Relaxed surfaces of Ni3Pt5 (P-3m1)

Miller indices refer to the conventional cell with roughly a = 5.4 Å, c = 13.2 Å. A slab's termination, or an adsorbate's site, needn't be the most stable one. Unless it was free, the lattice is the bulk crystal's, which may come from another functional.

A (0001) slab (9 Ni and 15 Pt atoms, net moment 12.3 μB), relaxed in r2SCAN with the first 12 atoms held:
24
Lattice="5.4198 0 0 -2.7099 4.6937 0 0 0 24.9247" pbc="T T F"
Pt 0 0 5.856
Pt -1.354 2.347 5.869
Pt 1.354 2.347 5.869
Pt 0 4.693 5.869
Pt 1.354 0.782 8.296
Pt 4.065 0.782 8.296
Pt 0 3.129 8.325
Pt 2.71 3.13 8.296
Ni 0 1.52 10.35
Ni 2.71 1.565 10.334
Ni -1.394 3.934 10.35
Ni 1.394 3.934 10.35
Ni 0 0 12.431
Pt 2.71 0 12.436
Pt -1.355 2.347 12.436
Pt 1.355 2.347 12.436
Ni 1.314 0.759 14.49
Ni 4.106 0.759 14.49
Ni 0 3.129 14.509
Ni 2.71 3.176 14.49
Pt 2.71 1.565 16.526
Pt 0 1.565 16.555
Pt -1.355 3.911 16.555
Pt 1.355 3.911 16.555

A (0001) slab with H2O added as an adsorbate (2 H, 27 Ni, 1 O and 45 Pt atoms, net moment 35.8 μB), relaxed in r2SCAN with the first 36 atoms held:
75
Lattice="0 9.3874 0 -8.1297 4.6937 0 0 0 24.9247" pbc="T T F"
Pt -2.71 1.565 5.911
Pt 0 1.565 5.882
Pt -6.775 3.911 5.882
Pt -4.065 3.911 5.882
Pt -1.355 3.911 5.882
Pt -5.42 6.258 5.911
Pt -2.71 6.258 5.882
Pt 0 6.258 5.911
Pt -6.775 8.605 5.882
Pt -4.065 8.605 5.882
Pt -1.355 8.605 5.882
Pt -5.42 10.952 5.882
Ni -1.315 0.759 7.945
Ni -5.42 3.129 7.927
Ni 0 3.129 7.927
Ni -2.71 3.175 7.945
Ni -6.815 5.453 7.945
Ni -4.025 5.453 7.945
Ni -1.395 5.453 7.945
Ni -2.71 7.823 7.927
Ni -5.42 7.869 7.945
Ni 0 7.869 7.945
Ni -6.735 10.147 7.945
Ni -4.105 10.147 7.945
Ni 0 0 10.002
Pt -4.065 2.347 10.002
Pt -1.355 2.347 10.002
Pt -5.42 4.694 10.002
Ni -2.71 4.694 10.002
Pt 0 4.694 10.002
Pt -6.775 7.041 10.002
Pt -4.065 7.041 10.002
Pt -1.355 7.041 10.002
Ni -5.42 9.387 10.002
Pt -2.71 9.387 10.002
Pt -6.775 11.734 10.002
Ni -0.002 1.514 12.095
Ni -2.701 1.559 12.104
Ni -6.818 3.936 12.093
Ni -4.026 3.931 12.082
Ni -1.392 3.933 12.082
Ni -2.71 6.216 12.082
Ni -5.426 6.255 12.101
Ni 0 6.265 12.101
Ni -6.739 8.625 12.082
Ni -4.102 8.626 12.082
Ni -1.313 8.632 12.095
Ni -5.418 10.908 12.082
Pt -5.419 3.128 14.109
Pt -2.71 3.128 14.131
Pt 0 3.13 14.112
Pt -4.065 5.476 14.128
Pt -1.355 5.475 14.13
Pt -5.419 7.823 14.13
Pt -2.711 7.822 14.112
Pt -6.775 10.169 14.129
Pt -4.065 10.17 14.132
Pt -1.353 0.781 14.171
Pt -6.773 5.476 14.159
Pt 0 7.82 14.159
Pt -1.369 2.367 16.544
Pt -5.412 4.695 16.548
Pt -1.372 7.032 16.547
Pt -6.777 7.059 16.546
Pt -2.735 9.389 16.543
Pt -6.772 11.725 16.55
Pt -0.013 0.007 16.564
Pt -4.073 2.351 16.552
Pt -2.719 4.699 16.55
Pt -0.008 4.699 16.553
Pt -4.075 7.044 16.553
Pt -5.43 9.392 16.551
O -8.024 4.638 18.906
H -7.16 5.057 19.03
H -7.862 13.079 19.029

A (0001) slab with H2O added as an adsorbate (2 H, 27 Ni, 1 O and 45 Pt atoms, net moment 36.5 μB), relaxed in r2SCAN with the first 36 atoms held:
75
Lattice="0 9.3874 0 -8.1297 4.6937 0 0 0 24.9247" pbc="T T F"
Pt 0 0 5.856
Pt -4.065 2.347 5.869
Pt -1.354 2.347 5.869
Pt -5.42 4.693 5.869
Pt -2.71 4.694 5.856
Pt 0 4.693 5.869
Pt -6.775 7.041 5.869
Pt -4.064 7.041 5.869
Pt -1.356 7.041 5.869
Pt -5.42 9.387 5.856
Pt -2.71 9.387 5.869
Pt -6.774 11.735 5.869
Pt -1.354 0.782 8.296
Pt -5.42 3.129 8.325
Pt -2.71 3.13 8.296
Pt 0 3.129 8.325
Pt -6.775 5.476 8.296
Pt -4.064 5.476 8.296
Pt -1.356 5.476 8.296
Pt -5.42 7.824 8.296
Pt -2.71 7.823 8.325
Pt 0 7.824 8.296
Pt -6.774 10.169 8.296
Pt -4.065 10.169 8.296
Ni 0 1.52 10.35
Ni -2.71 1.565 10.334
Ni -6.814 3.934 10.35
Ni -4.026 3.934 10.35
Ni -1.394 3.934 10.35
Ni -2.71 6.213 10.35
Ni -5.42 6.258 10.334
Ni 0 6.258 10.334
Ni -6.736 8.628 10.35
Ni -4.104 8.628 10.35
Ni -1.316 8.628 10.35
Ni -5.42 10.907 10.35
Ni 0 -0.001 12.43
Pt -4.063 2.348 12.437
Pt -1.354 2.346 12.434
Pt -5.419 4.694 12.436
Ni -2.709 4.694 12.428
Pt -6.776 7.041 12.438
Pt -4.065 7.041 12.436
Pt -1.355 7.038 12.436
Pt -8.129 9.387 12.433
Ni -5.42 9.388 12.43
Pt -2.71 9.387 12.437
Pt -6.774 11.734 12.436
Ni -1.313 0.759 14.484
Ni -0.02 3.141 14.514
Ni -2.691 3.187 14.495
Ni -1.394 5.432 14.496
Ni -6.815 5.452 14.486
Ni -4.02 5.452 14.486
Ni -2.708 7.821 14.506
Ni -5.421 7.869 14.487
Ni -0.001 7.871 14.487
Ni -6.736 10.146 14.486
Ni -4.111 10.144 14.485
Ni -5.419 12.515 14.506
Pt -5.42 6.259 16.533
Pt -2.713 10.946 16.53
Pt -8.127 10.957 16.53
Pt -6.775 3.912 16.56
Pt -4.071 3.912 16.558
Pt -1.357 3.915 16.59
Pt -8.127 6.253 16.558
Pt -2.713 6.263 16.558
Pt -6.769 8.606 16.558
Pt -4.065 8.605 16.56
Pt -1.355 8.606 16.56
Pt -5.42 10.952 16.561
O -1.338 3.778 19.196
H -2.023 3.101 19.253
H -0.51 3.288 19.259

A (0001) slab with NH3 added as an adsorbate (3 H, 1 N, 27 Ni and 45 Pt atoms, net moment 36.2 μB), relaxed in r2SCAN with the first 36 atoms held:
76
Lattice="0 9.3874 0 -8.1297 4.6937 0 0 0 24.9247" pbc="T T F"
Pt -2.71 1.565 5.911
Pt 0 1.565 5.882
Pt -6.775 3.911 5.882
Pt -4.065 3.911 5.882
Pt -1.355 3.911 5.882
Pt -5.42 6.258 5.911
Pt -2.71 6.258 5.882
Pt 0 6.258 5.911
Pt -6.775 8.605 5.882
Pt -4.065 8.605 5.882
Pt -1.355 8.605 5.882
Pt -5.42 10.952 5.882
Ni -1.315 0.759 7.945
Ni -5.42 3.129 7.927
Ni 0 3.129 7.927
Ni -2.71 3.175 7.945
Ni -6.815 5.453 7.945
Ni -4.025 5.453 7.945
Ni -1.395 5.453 7.945
Ni -2.71 7.823 7.927
Ni -5.42 7.869 7.945
Ni 0 7.869 7.945
Ni -6.735 10.147 7.945
Ni -4.105 10.147 7.945
Ni 0 0 10.002
Pt -4.065 2.347 10.002
Pt -1.355 2.347 10.002
Pt -5.42 4.694 10.002
Ni -2.71 4.694 10.002
Pt 0 4.694 10.002
Pt -6.775 7.041 10.002
Pt -4.065 7.041 10.002
Pt -1.355 7.041 10.002
Ni -5.42 9.387 10.002
Pt -2.71 9.387 10.002
Pt -6.775 11.734 10.002
Ni 0 1.508 12.103
Ni -2.701 1.559 12.096
Ni -6.823 3.939 12.103
Ni -4.027 3.931 12.08
Ni -1.391 3.933 12.08
Ni -2.711 6.215 12.08
Ni -5.428 6.252 12.096
Ni 0.001 6.268 12.096
Ni -6.738 8.627 12.08
Ni -4.102 8.624 12.08
Ni -1.306 8.632 12.103
Ni -5.418 10.909 12.08
Pt -5.417 3.127 14.111
Pt -2.708 3.127 14.125
Pt 0 3.13 14.111
Pt -4.066 5.474 14.125
Pt -1.354 5.477 14.124
Pt -5.421 7.821 14.124
Pt -2.711 7.821 14.111
Pt -6.775 10.17 14.125
Pt -4.063 10.168 14.125
Pt -1.357 0.783 14.186
Pt -6.772 5.476 14.187
Pt 0 7.819 14.187
Pt -2.707 4.691 16.545
Pt -5.417 9.384 16.545
Pt -1.363 2.368 16.551
Pt -5.391 4.688 16.551
Pt -4.062 7.037 16.553
Pt -1.367 7.016 16.551
Pt -6.761 7.061 16.551
Pt -8.127 9.385 16.553
Pt -2.733 9.382 16.551
Pt -6.757 11.71 16.551
Pt -4.062 11.731 16.553
Pt -8.126 14.078 16.611
N -0.002 0.003 18.692
H -0.819 0.509 19.019
H -7.286 5.152 19.021
H -0.033 8.431 19.022
